Relaxed structures from a DFT study of these cases:
- H2 adsorbed on amorphous TiO2 with 4.1 OH per nm², carrying the product of O-H* + MoF6 → O-MoF5* + HF (with that O pulled off the surface in the product's settled form)
- the reaction MoOF5* + H2 → MoHOF4* + HF on amorphous TiO2 with 4.1 OH per nm², carrying the product of O-H* + MoF6 → O-MoF5* + HF (with that O pulled off the surface in the product's settled form)
- the reaction MoOF5* + H2 → MoHF5(OH)* on amorphous TiO2 with 4.1 OH per nm², carrying the product of O-H* + MoF6 → O-MoF5* + HF (with that O pulled off the surface in the product's settled form)

They can include metastable forms and reference structures, such as a clean host or a free molecule. Learned potentials proposed many of the starting structures, and made any amorphous part.

A slab (F5H7MoO75Ti36), relaxed in r2SCAN+rVV10 with the first 47 atoms held:
124
Lattice="13 0 0 -6.5 11.2583 0 0 0 30" pbc="T T F"
O 7.145 3.862 6
O -3.152 5.491 6.403
O 4.19 3.112 6.476
O 3.922 0.177 6.751
Ti 8.773 4.061 6.781
O -2.293 8.465 6.923
O 9.6 2.466 7.042
Ti 5.65 3.967 7.07
Ti -2.344 6.75 7.476
Ti 3.905 1.723 7.724
O 5.365 5.664 7.66
Ti -2.189 10.043 7.885
O -0.652 6.258 7.987
Ti 9.406 1.253 8.396
O 8.118 4.448 8.43
O 4.618 8.38 8.356
O 4.009 11.092 8.418
O 5.609 2.754 8.466
O 7.615 0.843 8.588
O 2.293 1.978 8.579
O -0.467 9.516 8.633
O -3.709 9.711 8.83
Ti 5.281 6.845 9.042
O 4.681 0.531 9.054
O -3.212 6.684 9.059
O 7.301 7.459 9.077
O 1.489 4.777 9.332
O 6.505 10.214 9.358
Ti 4.756 9.804 9.48
Ti 6.247 1.338 9.596
Ti 8.244 5.801 9.605
Ti 0.102 5.889 9.558
Ti -5.104 9.102 9.731
O 9.808 2.031 9.946
O 3.756 6.204 9.909
Ti 1.299 1.832 10.098
Ti 0.307 9.35 10.187
O 2.165 9.78 10.227
O -0.526 1.768 10.281
O 6.402 5.481 10.282
O 0.693 7.411 10.531
Ti 2.87 4.807 10.566
O -1.097 5.112 10.661
O 4.293 3.589 10.766
O 5.373 8.192 10.752
O -0.17 11.157 10.923
O 1.778 0.325 10.963
O 6.796 2.549 11.106
Ti 10.977 1.434 11.205
O 8.902 5.052 11.163
O -1.385 8.999 11.25
O 1.815 3.081 11.335
O 4.402 10.737 11.273
Ti 5.818 4.231 11.422
O -4.405 8.839 11.461
Ti -2.448 4.984 11.839
Ti 2.665 10.131 11.968
O 10.714 3.089 12.147
O 1.937 5.507 12.099
O 8.831 0.772 12.17
O 4.66 5.558 12.3
Ti 1.513 7.291 12.29
O 3.117 8.108 12.28
Ti -2.811 8.632 12.316
Ti 5.069 7.485 12.355
O 0.932 9.369 12.426
O -2.425 6.804 12.513
Ti -0.719 10.468 12.633
Ti 2.111 0.035 12.736
Ti 7.537 1.881 12.733
O -2.68 10.66 12.73
O 6.802 6.954 12.953
O 11.815 1.184 13.165
Ti 1.842 3.364 13.203
O 6.288 3.884 13.333
O 5.48 8.94 13.446
O 6.427 0.697 13.547
O 2.114 1.612 13.554
O -5.662 10.389 13.714
O -2.186 4.801 13.796
Ti -1.497 3.048 13.896
O 0.528 6.937 13.888
O -1.18 9.135 13.904
O 3.432 10.293 13.869
Ti 5.314 10.772 13.908
O 0.224 3.636 13.95
H 0.277 6.01 14.026
O -3.766 8.225 14.042
Ti 7.31 8.339 13.989
Ti 4.695 4.975 14.102
O 8.421 2.722 14.165
O 3.206 3.98 14.22
Ti -2.88 6.527 14.41
O 4.245 6.684 14.499
O 8.584 5.679 14.931
H 7.58 0.361 15.04
Ti 7.439 4.328 14.967
Ti -0.387 8.338 15.3
O 1.449 8.892 15.35
O 10.801 2.527 15.498
O 8.345 0.404 15.648
O 5.875 5.072 15.582
O -1.596 6.929 15.568
O 6.789 7.91 15.638
Ti 2.878 9.836 15.62
O 5.098 11.103 15.697
H 11.641 0.775 15.982
Ti 9.067 2.148 15.964
Ti 5.139 7.215 16.081
O 4.099 8.675 16.238
O 7.981 3.439 16.504
O -0.801 9.36 16.718
H -0.357 10.046 17.224
F 9.554 1.483 17.691
O 4.953 6.475 17.721
F 2.578 10.168 17.684
H 5.302 5.6 17.918
F 7.213 0.455 18.387
Mo 8.831 0.076 19.228
F 4.145 11.196 19.448
F 8.703 1.581 20.248
O 1.816 10.172 20.286
H 1.168 4.213 21.739
H 1.328 4.721 22.255

A slab (F5H7MoO75Ti36), relaxed in r2SCAN+rVV10 with the first 47 atoms held:
124
Lattice="13 0 0 -6.5 11.2583 0 0 0 30" pbc="T T F"
O 7.145 3.862 6
O -3.152 5.491 6.403
O 4.19 3.112 6.476
O 3.922 0.177 6.751
Ti 8.773 4.061 6.781
O -2.293 8.465 6.923
O 9.6 2.466 7.042
Ti 5.65 3.967 7.07
Ti -2.344 6.75 7.476
Ti 3.905 1.723 7.724
O 5.365 5.664 7.66
Ti -2.189 10.043 7.885
O -0.652 6.258 7.987
Ti 9.406 1.253 8.396
O 8.118 4.448 8.43
O 4.618 8.38 8.356
O 4.009 11.092 8.418
O 5.609 2.754 8.466
O 7.615 0.843 8.588
O 2.293 1.978 8.579
O -0.467 9.516 8.633
O -3.709 9.711 8.83
Ti 5.281 6.845 9.042
O 4.681 0.531 9.054
O -3.212 6.684 9.059
O 7.301 7.459 9.077
O 1.489 4.777 9.332
O 6.505 10.214 9.358
Ti 4.756 9.804 9.48
Ti 6.247 1.338 9.596
Ti 8.244 5.801 9.605
Ti 0.102 5.889 9.558
Ti -5.104 9.102 9.731
O 9.808 2.031 9.946
O 3.756 6.204 9.909
Ti 1.299 1.832 10.098
Ti 0.307 9.35 10.187
O 2.165 9.78 10.227
O -0.526 1.768 10.281
O 6.402 5.481 10.282
O 0.693 7.411 10.531
Ti 2.87 4.807 10.566
O -1.097 5.112 10.661
O 4.293 3.589 10.766
O 5.373 8.192 10.752
O -0.17 11.157 10.923
O 1.778 0.325 10.963
O 6.796 2.549 11.106
Ti 10.977 1.434 11.205
O 8.902 5.052 11.163
O -1.385 8.999 11.249
O 1.815 3.081 11.335
O 4.402 10.737 11.272
Ti 5.818 4.231 11.422
O -4.405 8.84 11.461
Ti -2.448 4.984 11.839
Ti 2.665 10.132 11.968
O 10.714 3.089 12.147
O 1.937 5.507 12.098
O 8.831 0.772 12.17
O 4.659 5.558 12.3
Ti 1.513 7.291 12.29
O 3.117 8.107 12.279
Ti -2.811 8.632 12.316
Ti 5.068 7.485 12.355
O 0.932 9.37 12.426
O -2.424 6.804 12.513
Ti -0.718 10.468 12.634
Ti 2.111 0.034 12.736
Ti 7.537 1.882 12.734
O -2.68 10.66 12.731
O 6.802 6.953 12.954
O 11.815 1.184 13.165
Ti 1.842 3.363 13.203
O 6.288 3.885 13.333
O 5.481 8.939 13.445
O 6.427 0.698 13.547
O 2.113 1.611 13.553
O -5.662 10.388 13.714
O -2.188 4.8 13.796
Ti -1.498 3.048 13.896
O 0.53 6.938 13.889
O -1.18 9.134 13.903
O 3.432 10.291 13.868
Ti 5.314 10.771 13.907
O 0.224 3.636 13.951
H 0.281 6.011 14.029
O -3.766 8.226 14.041
Ti 7.309 8.337 13.989
Ti 4.694 4.974 14.102
O 8.422 2.724 14.165
O 3.205 3.979 14.22
Ti -2.88 6.527 14.41
O 4.244 6.683 14.499
O 8.584 5.681 14.932
H 7.581 0.361 15.04
Ti 7.438 4.329 14.967
Ti -0.387 8.339 15.3
O 1.447 8.897 15.351
O 10.8 2.527 15.499
O 8.347 0.405 15.645
O 5.873 5.072 15.583
O -1.596 6.929 15.568
O 6.788 7.909 15.639
Ti 2.88 9.837 15.62
O 5.093 11.102 15.696
H 11.635 0.774 15.981
Ti 9.066 2.15 15.964
Ti 5.139 7.214 16.081
O 4.098 8.674 16.236
O 7.98 3.441 16.503
O -0.805 9.36 16.717
H -0.365 10.052 17.221
F 9.549 1.485 17.694
O 4.953 6.477 17.723
F 2.587 10.17 17.686
H 5.305 5.603 17.919
F 7.201 0.442 18.359
Mo 8.811 0.079 19.224
F 4.122 11.207 19.472
F 8.657 1.589 20.234
O 1.786 10.177 20.279
H 2.307 6.499 22.965
H 1.817 6.964 23.271

A slab (F5H5MoO75Ti36), relaxed in r2SCAN+rVV10 with the first 47 atoms held:
122
Lattice="13 0 0 -6.5 11.2583 0 0 0 30" pbc="T T F"
O 7.145 3.862 6
O -3.152 5.491 6.403
O 4.19 3.112 6.476
O 3.922 0.177 6.751
Ti 8.773 4.061 6.781
O -2.293 8.465 6.923
O 9.6 2.466 7.042
Ti 5.65 3.967 7.07
Ti -2.344 6.75 7.476
Ti 3.905 1.723 7.724
O 5.365 5.664 7.66
Ti -2.189 10.043 7.885
O -0.652 6.258 7.987
Ti 9.406 1.253 8.396
O 8.118 4.448 8.43
O 4.618 8.38 8.356
O 4.009 11.092 8.418
O 5.609 2.754 8.466
O 7.615 0.843 8.588
O 2.293 1.978 8.579
O -0.467 9.516 8.633
O -3.709 9.711 8.83
Ti 5.281 6.845 9.042
O 4.681 0.531 9.054
O -3.212 6.684 9.059
O 7.301 7.459 9.077
O 1.489 4.777 9.332
O 6.505 10.214 9.358
Ti 4.756 9.804 9.48
Ti 6.247 1.338 9.596
Ti 8.244 5.801 9.605
Ti 0.102 5.889 9.558
Ti -5.104 9.102 9.731
O 9.808 2.031 9.946
O 3.756 6.204 9.909
Ti 1.299 1.832 10.098
Ti 0.307 9.35 10.187
O 2.165 9.78 10.227
O -0.526 1.768 10.281
O 6.402 5.481 10.282
O 0.693 7.411 10.531
Ti 2.87 4.807 10.566
O -1.097 5.112 10.661
O 4.293 3.589 10.766
O 5.373 8.192 10.752
O -0.17 11.157 10.923
O 1.778 0.325 10.963
O 6.786 2.552 11.11
Ti 10.98 1.43 11.206
O 8.891 5.039 11.157
O 1.814 3.082 11.337
O -1.383 8.991 11.251
O 4.396 10.732 11.267
Ti 5.814 4.239 11.431
O -4.404 8.826 11.454
Ti -2.455 4.967 11.827
Ti 2.674 10.127 11.965
O 1.946 5.513 12.096
O 8.821 0.755 12.169
O 10.693 3.076 12.15
O 4.66 5.573 12.315
Ti 1.507 7.29 12.286
O 3.116 8.116 12.298
Ti -2.815 8.617 12.314
Ti 5.068 7.495 12.355
O 0.93 9.361 12.427
O -2.456 6.792 12.492
Ti -0.722 10.452 12.631
Ti 2.128 0.048 12.734
Ti 7.522 1.861 12.729
O -2.674 10.651 12.727
O 6.798 6.961 12.959
O 11.828 1.188 13.141
Ti 1.854 3.369 13.208
O 6.275 3.894 13.343
O 5.486 8.961 13.437
O 6.411 0.68 13.547
O 2.134 1.62 13.563
O -5.626 10.372 13.691
O -2.171 4.801 13.767
O 0.464 6.879 13.839
Ti -1.481 3.027 13.889
O 0.239 3.651 13.943
H 0.209 5.948 13.943
O -1.189 9.119 13.914
O 3.449 10.338 13.909
Ti 5.355 10.779 13.925
O -3.771 8.208 14.04
Ti 7.317 8.342 13.986
Ti 4.708 4.987 14.124
O 8.373 2.675 14.181
O 3.219 4 14.226
Ti -2.906 6.488 14.392
O 4.254 6.716 14.532
O 8.562 5.645 14.923
H 7.535 0.363 15.02
Ti 7.428 4.284 14.996
Ti -0.392 8.255 15.261
O 1.479 8.758 15.259
O 10.752 2.59 15.457
O 5.87 5.029 15.61
O -1.63 6.892 15.559
O 6.775 7.95 15.649
Ti 2.787 9.822 15.586
O 8.28 0.36 15.656
O 5.377 11.159 15.678
Ti 9.082 2.104 15.968
Ti 5.103 7.307 16.085
O 4.142 8.827 16.279
H 5.549 10.548 16.408
O 8.015 3.395 16.529
O -0.687 9.252 16.73
H -0.106 9.744 17.316
F 9.65 1.34 17.629
O 4.903 6.53 17.705
F 2.332 10.079 17.659
H 5.225 5.637 17.867
F 4.634 10.698 18.573
F 7.734 0.512 19.189
Mo 2.951 11.1 19.22
F 10.073 1.192 20.276
O 2.764 9.888 20.329

A slab (F5H7MoO75Ti36), relaxed in r2SCAN+rVV10 with the first 47 atoms held:
124
Lattice="13 0 0 -6.5 11.2583 0 0 0 30" pbc="T T F"
O 7.145 3.862 6
O -3.152 5.491 6.403
O 4.19 3.112 6.476
O 3.922 0.177 6.751
Ti 8.773 4.061 6.781
O -2.293 8.465 6.923
O 9.6 2.466 7.042
Ti 5.65 3.967 7.07
Ti -2.344 6.75 7.476
Ti 3.905 1.723 7.724
O 5.365 5.664 7.66
Ti -2.189 10.043 7.885
O -0.652 6.258 7.987
Ti 9.406 1.253 8.396
O 8.118 4.448 8.43
O 4.618 8.38 8.356
O 4.009 11.092 8.418
O 5.609 2.754 8.466
O 7.615 0.843 8.588
O 2.293 1.978 8.579
O -0.467 9.516 8.633
O -3.709 9.711 8.83
Ti 5.281 6.845 9.042
O 4.681 0.531 9.054
O -3.212 6.684 9.059
O 7.301 7.459 9.077
O 1.489 4.777 9.332
O 6.505 10.214 9.358
Ti 4.756 9.804 9.48
Ti 6.247 1.338 9.596
Ti 8.244 5.801 9.605
Ti 0.102 5.889 9.558
Ti -5.104 9.102 9.731
O 9.808 2.031 9.946
O 3.756 6.204 9.909
Ti 1.299 1.832 10.098
Ti 0.307 9.35 10.187
O 2.165 9.78 10.227
O -0.526 1.768 10.281
O 6.402 5.481 10.282
O 0.693 7.411 10.531
Ti 2.87 4.807 10.566
O -1.097 5.112 10.661
O 4.293 3.589 10.766
O 5.373 8.192 10.752
O -0.17 11.157 10.923
O 1.778 0.325 10.963
O 6.778 2.556 11.126
Ti 10.982 1.431 11.206
O 8.892 5.04 11.156
O 1.812 3.08 11.341
O -1.381 8.984 11.253
O 4.396 10.733 11.264
Ti 5.809 4.245 11.44
O -4.398 8.807 11.449
Ti -2.456 4.961 11.828
Ti 2.675 10.128 11.962
O 1.942 5.513 12.093
O 8.815 0.757 12.17
O 10.674 3.072 12.158
O 4.65 5.569 12.319
Ti 1.502 7.289 12.286
O 3.113 8.116 12.295
Ti -2.813 8.606 12.314
Ti 5.061 7.493 12.353
O 0.929 9.361 12.423
O -2.454 6.783 12.5
Ti -0.723 10.448 12.63
Ti 2.139 0.059 12.731
Ti 7.523 1.861 12.74
O -2.671 10.644 12.725
O 6.799 6.952 12.946
O 11.837 1.199 13.116
Ti 1.842 3.371 13.213
O 6.256 3.908 13.377
O 5.49 8.953 13.431
O 6.404 0.678 13.546
O 2.138 1.626 13.572
O -5.614 10.363 13.655
O -2.179 4.79 13.773
O 0.431 6.853 13.816
Ti -1.499 3.011 13.898
O 0.222 3.64 13.945
H 0.163 5.924 13.902
O -1.185 9.122 13.923
O 3.462 10.355 13.885
Ti 5.372 10.785 13.904
O -3.77 8.194 14.039
Ti 7.323 8.338 13.959
Ti 4.697 4.992 14.133
O 8.342 2.669 14.211
O 3.202 4.012 14.234
Ti -2.917 6.47 14.398
O 4.242 6.722 14.519
O 8.556 5.615 14.947
H 7.516 0.357 14.987
Ti 7.401 4.277 15.04
Ti -0.383 8.228 15.247
O 1.494 8.706 15.192
O 10.711 2.573 15.464
Ti 2.773 9.8 15.534
O 8.259 0.335 15.627
O 5.849 5.087 15.645
O -1.642 6.882 15.557
O 6.799 7.935 15.631
O 5.456 11.224 15.608
Ti 9.056 2.068 15.998
Ti 5.131 7.316 16.05
O 4.181 8.842 16.176
H 5.519 10.845 16.5
O 7.983 3.359 16.562
O -0.619 9.206 16.741
H -0.015 9.677 17.321
F 9.635 1.231 17.647
F 2.388 10.02 17.556
O 4.822 6.797 17.79
H 5.127 5.958 18.149
F 4.964 10.712 18.163
H 3.974 8.515 18.811
Mo 3.332 10.857 19.105
F 8.099 0.171 19.407
O 3.649 9.089 19.544
F 10.69 0.961 19.988
H 3.071 10.613 20.713
